Relaxed point defects in ScTaO4 (P2/c)

Each is one defect in a periodic cell, named by the atoms that it adds and removes. Nearby atoms may have rearranged, and its site needn't be the most stable one. Unless it was free, the lattice is the bulk crystal's, which may come from another functional.

Ta in place of one O atom (O63Sc16Ta17, charge -3), loosely relaxed in r2SCAN:
96
Lattice="9.6132 -5.6897 0.0154 -9.6132 -5.6897 -0.0154 0.2688 -5.6897 -10.2177" pbc="T T T"
O -3.122 -9.12 -9.957
O 1.606 -9.162 -9.906
O -3.361 -12.046 -9.76
O 6.237 -12.049 -9.775
O 6.394 -9.16 -9.842
O 1.312 -6.353 -9.753
O 1.321 -12.038 -9.65
Ta 2.525 -13.48 -9.082
Sc -0.04 -16.043 -8.992
Sc 0.242 -10.433 -8.977
Ta 2.641 -7.593 -8.952
Ta -2.156 -7.549 -8.984
Ta -2.186 -13.247 -8.891
Ta -6.996 -10.517 -8.904
Sc 4.971 -10.51 -8.91
Sc -4.306 -10.357 -8.913
O 3.928 -12.081 -8.177
O -5.652 -12.046 -8.134
O -0.957 -12.04 -8.111
O -0.968 -6.357 -8.136
O 3.663 -9.169 -8.012
O -5.693 -9.058 -8.019
O -1.123 -9.149 -7.999
O -1.184 -14.786 -7.901
O -3.227 -7.948 -7.369
O 1.55 -7.925 -7.339
O 6.315 -7.932 -7.289
O 1.639 -13.446 -7.17
O 1.281 -10.685 -7.18
O 6.127 -10.736 -7.154
O 1.23 -5.059 -7.249
O -3.378 -10.75 -7.117
Ta -7.051 -9.432 -6.494
Sc -4.703 -6.743 -6.479
Sc 0.188 -12.344 -6.352
Ta 2.574 -9.562 -6.411
Ta -2.169 -9.499 -6.354
Sc 0.195 -6.667 -6.4
Ta 7.329 -9.555 -6.31
Sc 4.968 -6.645 -6.344
O -5.793 -10.692 -5.643
O 3.8 -10.749 -5.596
O -1.001 -5.027 -5.566
O -0.948 -10.674 -5.539
O 3.608 -7.941 -5.503
O -5.969 -7.944 -5.378
O -1.199 -7.891 -5.421
O 8.377 -7.905 -5.432
O -3.314 -9.103 -4.784
O 1.49 -9.137 -4.831
O 6.261 -9.118 -4.73
O 1.283 -6.354 -4.665
O 1.46 -3.443 -4.725
O 1.26 -11.99 -4.576
O -3.552 -6.327 -4.645
O 6.066 -6.31 -4.598
Sc -4.764 -10.306 -3.919
Ta 2.571 -7.557 -3.859
Sc 4.851 -10.388 -3.818
Sc 0.149 -10.281 -3.761
Ta -7.139 -7.544 -3.85
Ta -2.31 -7.474 -3.813
Ta 7.325 -7.482 -3.829
Sc 0.163 -4.749 -3.826
O -1.043 -11.996 -3.07
O 3.756 -6.297 -3.084
O 3.566 -9.086 -2.955
O -5.888 -6.341 -3.026
O -1.053 -6.341 -3.005
O -6.086 -9.125 -2.882
O -1.318 -9.106 -2.866
O -1.236 -3.439 -2.929
O 1.323 -7.962 -2.413
O -3.409 -7.863 -2.193
O 6.278 -7.9 -2.216
O 1.403 -2.248 -2.207
O 1.225 -5.088 -2.054
O -3.625 -4.998 -2.085
O 5.948 -4.977 -2.125
O 1.124 -10.659 -2.007
Ta -2.46 -9.508 -1.287
Sc 4.865 -6.662 -1.337
Sc -4.832 -6.602 -1.259
Ta -2.295 -3.864 -1.341
Ta 2.433 -3.865 -1.283
Sc 0.041 -0.957 -1.316
Ta 2.323 -9.329 -1.172
Sc 0.142 -6.846 -1.183
O -1.254 -10.779 -0.561
O 3.519 -7.82 -0.46
O -1.123 -5.076 -0.514
O 3.702 -5.015 -0.507
O -6.153 -7.918 -0.363
O -5.916 -5.002 -0.366
O -1.289 -2.264 -0.351
O -1.32 -8.028 -0.238

Ta in place of one O atom (O63Sc16Ta17, charge +2, atomic moments summing to 0.8 μB), loosely relaxed in r2SCAN:
96
Lattice="9.6132 -5.6897 0.0154 -9.6132 -5.6897 -0.0154 0.2688 -5.6897 -10.2177" pbc="T T T"
O -3.184 -14.829 -9.89
O 1.62 -9.195 -9.908
O -3.18 -9.095 -9.942
O -3.341 -12.026 -9.762
O 1.346 -12.091 -9.741
O 6.201 -12.033 -9.746
O 1.294 -6.391 -9.718
Ta -6.993 -10.606 -9.117
Sc -0.102 -16.085 -9.01
Ta -2.193 -7.54 -8.962
Ta -2.138 -13.233 -8.917
Ta 2.641 -13.179 -8.941
Sc -4.256 -10.392 -8.862
Sc 0.22 -10.382 -8.941
Sc 5.058 -10.393 -8.93
Ta 2.646 -7.675 -8.933
O -5.65 -12.036 -8.207
O 3.941 -12.074 -8.127
O -0.918 -12.027 -8.131
O -0.967 -6.345 -8.117
O -5.924 -9.202 -8.023
O 3.669 -9.186 -7.963
O -1.144 -9.142 -7.995
O -1.15 -14.774 -7.926
O -3.286 -7.986 -7.37
O 1.431 -4.953 -7.359
O 1.58 -13.609 -7.32
O 1.548 -7.937 -7.314
O 6.335 -7.945 -7.332
O 1.332 -10.741 -7.191
O 6.147 -10.735 -7.163
O -3.393 -10.778 -7.095
Sc 0.172 -12.383 -6.37
Ta 2.563 -9.58 -6.356
Ta -2.177 -9.518 -6.354
Sc -4.6 -6.684 -6.385
Sc 0.173 -6.689 -6.395
Sc 4.99 -6.708 -6.372
Ta 7.352 -9.533 -6.327
Ta -7.056 -9.436 -6.256
O -5.814 -10.71 -5.632
O -0.947 -10.707 -5.572
O 3.82 -10.74 -5.563
O -0.952 -5.014 -5.619
O 3.592 -7.923 -5.453
O -6.018 -7.919 -5.428
O -1.194 -7.9 -5.442
O 8.384 -7.908 -5.425
O -8.182 -9.102 -4.762
O -3.322 -9.098 -4.786
O 1.494 -9.128 -4.76
O 6.275 -9.111 -4.75
O 1.28 -6.297 -4.679
O 1.273 -12.01 -4.61
O -3.539 -6.312 -4.624
O 6.044 -6.321 -4.612
Sc -4.711 -10.351 -3.87
Ta 2.526 -7.485 -3.88
Sc 4.912 -10.352 -3.806
Sc 0.101 -10.344 -3.81
Ta -7.104 -7.462 -3.778
Ta -2.308 -7.507 -3.835
Ta 7.306 -7.483 -3.824
Sc 0.077 -4.7 -3.819
O -1.052 -12.003 -3.059
O -5.869 -6.289 -2.992
O -1.066 -6.315 -3.044
O 3.732 -6.302 -3.048
O -6.095 -9.118 -2.923
O -1.291 -9.104 -2.887
O 3.591 -9.065 -2.89
O -1.26 -3.416 -2.899
O 1.368 -7.913 -2.265
O -3.394 -7.895 -2.217
O 6.244 -7.907 -2.211
O 1.422 -2.226 -2.209
O -3.622 -5.018 -2.064
O 1.189 -5.049 -2.081
O 5.953 -5.015 -2.093
O 1.165 -10.699 -2.035
Ta 2.366 -9.402 -1.369
Ta -2.428 -9.526 -1.317
Sc -4.757 -6.674 -1.259
Sc -0.013 -6.685 -1.278
Sc 4.835 -6.691 -1.296
Ta 2.45 -3.879 -1.3
Ta -2.34 -3.84 -1.321
Sc -0.007 -1.026 -1.311
O -1.219 -10.787 -0.572
O -1.133 -5.046 -0.488
O 3.687 -5.037 -0.47
O 3.379 -7.858 -0.372
O -5.922 -4.973 -0.409
O -1.281 -8.018 -0.275
O -1.324 -2.261 -0.316
O 3.464 -2.245 -0.345

Ta in place of one O atom (O63Sc16Ta17, charge +4, atomic moments summing to 0.8 μB), loosely relaxed in r2SCAN:
96
Lattice="9.6132 -5.6897 0.0154 -9.6132 -5.6897 -0.0154 0.2688 -5.6897 -10.2177" pbc="T T T"
O -3.168 -9.059 -9.971
O -3.157 -14.833 -9.877
O 1.617 -9.211 -9.924
O 1.349 -12.058 -9.756
O 6.218 -12.028 -9.759
O -3.377 -12.014 -9.75
O 1.464 -6.409 -9.687
Ta -7.056 -10.618 -9.092
Sc 5.114 -10.424 -8.951
Ta -2.171 -7.533 -8.967
Sc -0.171 -15.997 -8.94
Ta -2.16 -13.215 -8.907
Ta 2.645 -13.11 -8.948
Sc 0.183 -10.391 -8.928
Sc -4.219 -10.339 -8.934
Ta 2.687 -7.917 -8.907
O -5.798 -12.065 -8.265
O 3.945 -12.064 -8.121
O -0.936 -12.005 -8.124
O -5.987 -9.27 -8.096
O -0.942 -6.324 -8.142
O -1.153 -9.131 -7.993
O -1.16 -14.706 -7.87
O 3.695 -9.235 -7.932
O -3.293 -7.985 -7.394
O 1.396 -4.939 -7.354
O 1.596 -13.61 -7.347
O 1.531 -7.999 -7.325
O 6.298 -7.936 -7.332
O 1.337 -10.757 -7.187
O 6.152 -10.736 -7.164
O -3.44 -10.758 -7.14
Sc 0.156 -12.395 -6.37
Ta -2.196 -9.528 -6.359
Sc -4.581 -6.688 -6.376
Sc 0.151 -6.707 -6.408
Sc 4.968 -6.684 -6.389
Ta 2.528 -9.619 -6.278
Ta 7.324 -9.521 -6.297
Ta -7.083 -9.422 -6.231
O -5.83 -10.7 -5.645
O -0.966 -10.715 -5.568
O -0.971 -5.019 -5.634
O 3.822 -10.757 -5.539
O 3.564 -7.914 -5.473
O -6.033 -7.916 -5.444
O -1.202 -7.914 -5.449
O 8.374 -7.902 -5.408
O -8.202 -9.086 -4.757
O -3.328 -9.093 -4.795
O 1.494 -9.134 -4.713
O 6.266 -9.095 -4.729
O 1.274 -6.284 -4.707
O 1.27 -11.996 -4.613
O -3.533 -6.315 -4.618
O 6.036 -6.316 -4.64
Sc -4.691 -10.353 -3.879
Ta 2.524 -7.44 -3.905
Sc 0.078 -10.363 -3.796
Sc 4.947 -10.376 -3.799
Ta -2.304 -7.518 -3.833
Ta 7.305 -7.456 -3.82
Ta -7.107 -7.441 -3.776
Sc 0.054 -4.701 -3.838
O -1.036 -12.003 -3.024
O -5.871 -6.28 -2.976
O -1.069 -6.314 -3.05
O 3.732 -6.288 -3.049
O -6.087 -9.119 -2.95
O -1.275 -9.099 -2.872
O 3.639 -9.044 -2.905
O -1.256 -3.406 -2.915
O -3.383 -7.906 -2.205
O 1.396 -7.899 -2.25
O 6.257 -7.9 -2.211
O 1.449 -2.217 -2.193
O 1.186 -5.056 -2.106
O 5.974 -5.02 -2.094
O 1.198 -10.68 -2
O -3.619 -5.021 -2.041
Ta 2.428 -9.364 -1.449
Ta 2.477 -3.912 -1.364
Ta -2.405 -9.536 -1.31
Sc -4.756 -6.694 -1.261
Sc -0.037 -6.673 -1.285
Sc 4.85 -6.695 -1.304
Ta -2.318 -3.832 -1.345
Sc 0.021 -1.016 -1.288
O -1.172 -10.775 -0.536
O 3.683 -5.055 -0.472
O -1.138 -5.047 -0.483
O 3.381 -7.871 -0.357
O -5.96 -4.954 -0.38
O -1.288 -2.263 -0.31
O 3.495 -2.306 -0.331
O -1.269 -8.018 -0.241

Ta in place of one O atom (O63Sc16Ta17, charge +6, atomic moments summing to 0.5 μB), loosely relaxed in r2SCAN:
96
Lattice="9.6132 -5.6897 0.0154 -9.6132 -5.6897 -0.0154 0.2688 -5.6897 -10.2177" pbc="T T T"
O 1.567 -9.284 -9.971
O -3.179 -8.99 -10.034
O -3.177 -14.782 -9.908
O 6.221 -12.003 -9.765
O 1.354 -12.082 -9.743
O -3.413 -11.945 -9.705
O 1.464 -6.397 -9.682
Sc -0.213 -15.96 -8.973
Sc 5.143 -10.39 -8.961
Ta 2.605 -8.085 -8.953
Ta -2.156 -7.512 -8.99
Ta -2.186 -13.188 -8.916
Ta 2.681 -13.06 -8.89
Ta -6.94 -10.841 -8.905
Sc 0.139 -10.438 -8.911
Sc -4.135 -10.185 -8.876
O -5.802 -12.139 -8.21
O -0.941 -6.285 -8.163
O -0.953 -12.01 -8.099
O 3.947 -12 -8.106
O -6.007 -9.26 -8.133
O -1.172 -9.122 -8.005
O -1.175 -14.697 -7.884
O 3.681 -9.26 -7.928
O -3.336 -8.032 -7.461
O 1.603 -13.606 -7.351
O 6.286 -7.948 -7.352
O 1.394 -4.887 -7.422
O 1.511 -8 -7.345
O 1.339 -10.758 -7.183
O 6.167 -10.744 -7.176
O -3.439 -10.768 -7.112
Sc 0.151 -12.39 -6.35
Sc -4.535 -6.676 -6.382
Sc 0.122 -6.714 -6.422
Ta -2.188 -9.532 -6.347
Ta 7.329 -9.515 -6.301
Sc 5.006 -6.715 -6.342
Ta 2.528 -9.631 -6.249
Ta -7.061 -9.353 -6.187
O -5.845 -10.689 -5.667
O -0.959 -10.712 -5.562
O -0.971 -5.019 -5.648
O 3.828 -10.766 -5.528
O -1.214 -7.907 -5.464
O 3.541 -7.906 -5.482
O -6.021 -7.889 -5.438
O 8.373 -7.904 -5.413
O -3.329 -9.082 -4.8
O 1.269 -6.249 -4.753
O -8.208 -9.06 -4.749
O 1.483 -9.114 -4.704
O 6.257 -9.078 -4.745
O 1.285 -11.978 -4.602
O -3.519 -6.313 -4.624
O 6.045 -6.303 -4.626
Sc -4.679 -10.358 -3.889
Ta 2.49 -7.4 -3.935
Sc 0.043 -4.697 -3.854
Sc 0.078 -10.356 -3.789
Sc 5 -10.409 -3.818
Ta -2.291 -7.52 -3.829
Ta 7.312 -7.455 -3.816
Ta -7.101 -7.406 -3.743
O -1.059 -6.315 -3.053
O -1.031 -11.995 -3.026
O -6.075 -9.113 -2.969
O 3.643 -9.068 -2.961
O 3.727 -6.297 -3.046
O -1.275 -9.087 -2.871
O -5.88 -6.246 -2.915
O -1.254 -3.402 -2.921
O -3.381 -7.898 -2.204
O 1.433 -7.926 -2.242
O 6.25 -7.903 -2.226
O 1.461 -2.228 -2.184
O 1.2 -5.089 -2.139
O 5.964 -5.025 -2.086
O 1.219 -10.677 -1.995
O -3.632 -5.022 -2.02
Ta 2.521 -9.399 -1.54
Ta 2.494 -3.95 -1.417
Ta -2.304 -3.838 -1.358
Ta -2.413 -9.531 -1.324
Sc -0.026 -6.69 -1.283
Sc 4.854 -6.701 -1.299
Sc 0.014 -1.017 -1.304
Sc -4.729 -6.714 -1.231
O -1.175 -10.775 -0.546
O -1.152 -5.072 -0.484
O 3.67 -5.079 -0.466
O 3.308 -7.96 -0.316
O -6.049 -4.916 -0.278
O -1.272 -2.266 -0.314
O 3.476 -2.32 -0.316
O -1.249 -8.038 -0.215

Ta in place of one O atom (O63Sc16Ta17, charge -2, atomic moments summing to 0.8 μB), loosely relaxed in r2SCAN:
96
Lattice="9.6132 -5.6897 0.0154 -9.6132 -5.6897 -0.0154 0.2688 -5.6897 -10.2177" pbc="T T T"
O -3.138 -9.115 -9.961
O 1.611 -9.172 -9.893
O 6.405 -9.161 -9.851
O -3.359 -12.052 -9.762
O 6.233 -12.047 -9.771
O 1.317 -6.357 -9.751
O 1.312 -12.106 -9.697
Sc -0.063 -16.073 -8.981
Ta 2.58 -13.428 -9.026
Sc 0.247 -10.444 -8.969
Ta -2.164 -7.555 -8.985
Ta -2.174 -13.247 -8.897
Ta -7.008 -10.479 -8.923
Sc 4.989 -10.483 -8.911
Sc -4.298 -10.37 -8.908
Ta 2.637 -7.594 -8.943
O 3.939 -12.085 -8.177
O -5.676 -12.03 -8.138
O -0.943 -12.046 -8.115
O -0.968 -6.372 -8.128
O -1.128 -9.167 -8.013
O 3.664 -9.162 -7.999
O -5.673 -9.057 -8.01
O -1.18 -14.788 -7.908
O -3.224 -7.955 -7.365
O 1.548 -7.923 -7.33
O 6.315 -7.936 -7.3
O 1.235 -5.052 -7.255
O 1.656 -13.442 -7.171
O 1.296 -10.693 -7.187
O 6.129 -10.736 -7.155
O -3.378 -10.764 -7.115
Ta -7.036 -9.441 -6.482
Sc -4.682 -6.739 -6.46
Ta 2.57 -9.558 -6.397
Ta -2.169 -9.509 -6.362
Sc 0.192 -6.663 -6.392
Sc 0.186 -12.351 -6.346
Ta 7.327 -9.548 -6.312
Sc 4.967 -6.661 -6.348
O -5.798 -10.702 -5.647
O 3.801 -10.747 -5.596
O -0.999 -5.022 -5.572
O -0.942 -10.68 -5.546
O 3.602 -7.939 -5.478
O -5.963 -7.946 -5.378
O -1.198 -7.897 -5.428
O 8.375 -7.904 -5.43
O -3.31 -9.107 -4.787
O 1.488 -9.135 -4.809
O 6.258 -9.116 -4.733
O 1.465 -3.436 -4.741
O 1.261 -11.993 -4.578
O 1.273 -6.352 -4.646
O -3.554 -6.326 -4.647
O 6.057 -6.311 -4.602
Sc -4.761 -10.31 -3.918
Sc 4.853 -10.382 -3.817
Sc 0.14 -10.298 -3.77
Ta -7.132 -7.537 -3.846
Ta -2.313 -7.483 -3.829
Ta 2.553 -7.547 -3.846
Ta 7.316 -7.48 -3.828
Sc 0.156 -4.714 -3.838
O -1.049 -11.996 -3.067
O 3.748 -6.298 -3.078
O -5.884 -6.338 -3.022
O -1.065 -6.325 -3.019
O -6.086 -9.124 -2.881
O -1.306 -9.1 -2.871
O 3.567 -9.088 -2.931
O -1.243 -3.431 -2.927
O 1.341 -7.948 -2.341
O -3.406 -7.872 -2.205
O 6.268 -7.902 -2.215
O 1.403 -2.25 -2.21
O 1.209 -5.071 -2.057
O -3.624 -5.004 -2.085
O 5.95 -4.982 -2.126
O 1.143 -10.675 -2.019
Ta -2.451 -9.514 -1.298
Sc 4.857 -6.659 -1.33
Sc -4.815 -6.626 -1.266
Ta -2.309 -3.855 -1.345
Ta 2.434 -3.862 -1.283
Sc 0.036 -0.973 -1.317
Ta 2.356 -9.391 -1.19
Sc 0.064 -6.778 -1.244
O -1.24 -10.775 -0.563
O 3.459 -7.794 -0.474
O -1.125 -5.065 -0.51
O 3.701 -5.01 -0.497
O -6.16 -7.914 -0.357
O -5.9 -5.002 -0.37
O -1.295 -2.263 -0.35
O -1.317 -8.013 -0.258

Ta in place of one O atom (O63Sc16Ta17, charge -4, atomic moments summing to 0.8 μB), loosely relaxed in r2SCAN:
96
Lattice="9.6132 -5.6897 0.0154 -9.6132 -5.6897 -0.0154 0.2688 -5.6897 -10.2177" pbc="T T T"
O -3.117 -9.122 -9.953
O 1.59 -9.152 -9.916
O -3.355 -12.046 -9.768
O 6.237 -12.045 -9.778
O 6.388 -9.159 -9.839
O 1.339 -12.005 -9.666
O 1.286 -6.346 -9.742
Ta 2.524 -13.476 -9.078
Sc -0.013 -16.027 -9.01
Sc 0.253 -10.434 -8.981
Ta -2.151 -7.543 -8.989
Ta -2.191 -13.247 -8.891
Ta -6.992 -10.552 -8.897
Sc 4.965 -10.512 -8.905
Sc -4.305 -10.362 -8.908
Ta 2.639 -7.595 -8.939
O 3.933 -12.061 -8.157
O -5.606 -12.056 -8.144
O -0.958 -12.04 -8.118
O -0.97 -6.35 -8.141
O 3.672 -9.169 -7.995
O -5.679 -9.066 -8.021
O -1.117 -9.144 -8.001
O -1.186 -14.79 -7.905
O -3.218 -7.942 -7.369
O 1.54 -7.944 -7.33
O 6.318 -7.933 -7.285
O 1.615 -13.453 -7.169
O 1.279 -10.691 -7.178
O 6.128 -10.737 -7.153
O 1.218 -5.069 -7.233
O -3.368 -10.748 -7.113
Ta -7.059 -9.426 -6.508
Sc -4.705 -6.748 -6.479
Sc 0.183 -12.345 -6.357
Ta 2.575 -9.57 -6.411
Ta -2.162 -9.493 -6.356
Sc 0.199 -6.667 -6.409
Ta 7.331 -9.557 -6.313
Sc 4.966 -6.641 -6.347
O 3.801 -10.753 -5.589
O -5.789 -10.697 -5.648
O -1.006 -5.03 -5.561
O -0.949 -10.672 -5.54
O 3.606 -7.942 -5.507
O -5.97 -7.945 -5.378
O -1.198 -7.889 -5.417
O 8.374 -7.905 -5.433
O -3.315 -9.102 -4.785
O 1.489 -9.141 -4.832
O 6.259 -9.121 -4.733
O 1.277 -6.365 -4.661
O 1.452 -3.444 -4.716
O 1.257 -11.999 -4.589
O -3.55 -6.328 -4.644
O 6.065 -6.31 -4.593
Sc -4.774 -10.306 -3.928
Ta -7.145 -7.55 -3.855
Ta 2.573 -7.571 -3.856
Sc 4.847 -10.39 -3.815
Ta -2.312 -7.475 -3.809
Ta 7.324 -7.486 -3.828
Sc 0.167 -4.755 -3.826
Sc 0.159 -10.29 -3.749
O -1.046 -12.002 -3.071
O 3.752 -6.3 -3.086
O 3.565 -9.086 -2.977
O -5.885 -6.349 -3.033
O -1.053 -6.345 -3.001
O -6.09 -9.128 -2.882
O -1.323 -9.107 -2.867
O -1.24 -3.446 -2.932
O 1.325 -7.965 -2.401
O -3.415 -7.859 -2.194
O 6.275 -7.899 -2.216
O 1.399 -2.253 -2.211
O 1.225 -5.087 -2.056
O -3.624 -4.995 -2.086
O 5.94 -4.969 -2.129
O 1.131 -10.681 -2.036
Ta -2.465 -9.504 -1.285
Sc 4.86 -6.658 -1.338
Sc -4.845 -6.595 -1.257
Ta -2.295 -3.861 -1.338
Ta 2.427 -3.859 -1.277
Sc 0.064 -0.937 -1.312
Sc 0.147 -6.847 -1.168
Ta 2.325 -9.311 -1.139
O -1.257 -10.771 -0.567
O -1.122 -5.072 -0.514
O 3.703 -5.007 -0.506
O -6.16 -7.909 -0.37
O 3.538 -7.815 -0.448
O -5.909 -4.998 -0.364
O -1.293 -2.257 -0.36
O -1.336 -8.021 -0.242

Ta in place of one Sc atom (O64Sc15Ta17, charge +1, atomic moments summing to 0.8 μB), loosely relaxed in r2SCAN:
96
Lattice="9.6132 -5.6897 0.0154 -9.6132 -5.6897 -0.0154 0.2688 -5.6897 -10.2177" pbc="T T T"
O -3.184 -14.822 -9.892
O -3.201 -9.12 -9.903
O 1.615 -9.126 -9.891
O 1.556 -14.906 -9.838
O -3.406 -12.018 -9.749
O 1.383 -12.046 -9.742
O 6.188 -12.037 -9.727
O 1.382 -6.307 -9.677
Ta -2.161 -13.193 -8.977
Sc -4.58 -10.37 -8.95
Ta -2.193 -7.549 -8.952
Ta 0.236 -16.103 -8.941
Ta 2.634 -13.193 -8.907
Sc 0.236 -10.371 -8.942
Sc 5.053 -10.37 -8.935
Ta 2.666 -7.549 -8.931
O -5.716 -12.036 -8.157
O -0.912 -6.307 -8.208
O -0.91 -12.046 -8.142
O 3.879 -12.018 -8.134
O -1.084 -14.906 -8.043
O -5.957 -9.132 -8.008
O -1.143 -9.127 -7.993
O 3.673 -9.121 -7.982
O 1.561 -13.597 -7.312
O 6.402 -7.953 -7.339
O -3.26 -7.932 -7.338
O 1.552 -7.923 -7.333
O -3.478 -10.733 -7.196
O 1.328 -10.716 -7.183
O 6.137 -10.733 -7.175
O 1.278 -4.966 -7.194
Sc 0.173 -12.375 -6.374
Ta -2.236 -9.556 -6.385
Ta -7.012 -9.524 -6.381
Ta 2.57 -9.541 -6.372
Ta 7.368 -9.543 -6.363
Sc -4.631 -6.691 -6.386
Sc 0.165 -6.705 -6.39
Sc 4.989 -6.711 -6.385
O -5.792 -10.743 -5.606
O -0.985 -10.725 -5.58
O 3.82 -10.726 -5.587
O -0.985 -5.044 -5.615
O -1.214 -7.928 -5.452
O -6.016 -7.94 -5.45
O 3.601 -7.934 -5.426
O 8.406 -7.936 -5.427
O -8.127 -9.135 -4.786
O -3.327 -9.143 -4.788
O 1.48 -9.135 -4.774
O 6.294 -9.149 -4.774
O 1.261 -12.027 -4.613
O -3.551 -6.346 -4.632
O 1.26 -6.34 -4.648
O 6.069 -6.35 -4.625
Sc -4.705 -10.387 -3.84
Sc 0.105 -10.369 -3.816
Sc 4.908 -10.38 -3.824
Ta -7.115 -7.528 -3.835
Ta -2.295 -7.528 -3.846
Ta 2.497 -7.519 -3.833
Ta 7.321 -7.517 -3.816
Sc 0.1 -4.681 -3.849
O -1.057 -6.339 -3.053
O -1.057 -12.027 -3.017
O 3.748 -6.351 -3.025
O -5.858 -6.345 -3.049
O -6.083 -9.143 -2.893
O -1.282 -9.135 -2.895
O 3.521 -9.149 -2.874
O -1.276 -3.445 -2.892
O -3.394 -7.941 -2.231
O 1.409 -7.938 -2.223
O 6.217 -7.934 -2.224
O 1.416 -2.238 -2.214
O 5.996 -5.054 -2.059
O -3.616 -5.036 -2.079
O 1.189 -5.036 -2.085
O 1.187 -10.733 -2.049
Ta -2.398 -9.524 -1.3
Ta 2.447 -9.542 -1.284
Sc -4.778 -6.691 -1.294
Sc 0.031 -6.685 -1.291
Sc 4.828 -6.711 -1.264
Ta -2.366 -3.851 -1.294
Ta 2.439 -3.866 -1.28
Sc 0.037 -1.016 -1.275
O -1.076 -10.655 -0.469
O -5.933 -5.043 -0.492
O -1.124 -5.027 -0.483
O 3.681 -5.044 -0.47
O -1.358 -7.907 -0.355
O 3.414 -7.952 -0.312
O -1.348 -2.233 -0.332
O 3.464 -2.243 -0.327
